Relaxed structures from a DFT study of a free-standing 1.14 nm thick (110) film of Cu (Fm-3m); 9 atomic layers

They can include metastable forms, forms that only their symmetry keeps from distorting, and reference structures, such as a clean host or a free molecule. Many lattices were held, and may come from another functional.

A film (9 Cu atoms), relaxed in PBEsol:
9
Lattice="2.5284 0 0 0 3.5756 0 0 0 25.1" pbc="T T F"
Cu 0 0 7.607
Cu 1.264 1.788 8.742
Cu 0 0 10.043
Cu 1.264 1.788 11.292
Cu 0 0 12.55
Cu 1.264 1.788 13.808
Cu 0 0 15.057
Cu 1.264 1.788 16.358
Cu 0 0 17.493

A film (9 Cu atoms), relaxed in r2SCAN:
9
Lattice="2.5284 0 0 0 3.5756 0 0 0 25.1" pbc="T T F"
Cu 0 0 7.571
Cu 1.264 1.788 8.709
Cu 0 0 10.023
Cu 1.264 1.788 11.279
Cu 0 0 12.55
Cu 1.264 1.788 13.821
Cu 0 0 15.077
Cu 1.264 1.788 16.391
Cu 0 0 17.529
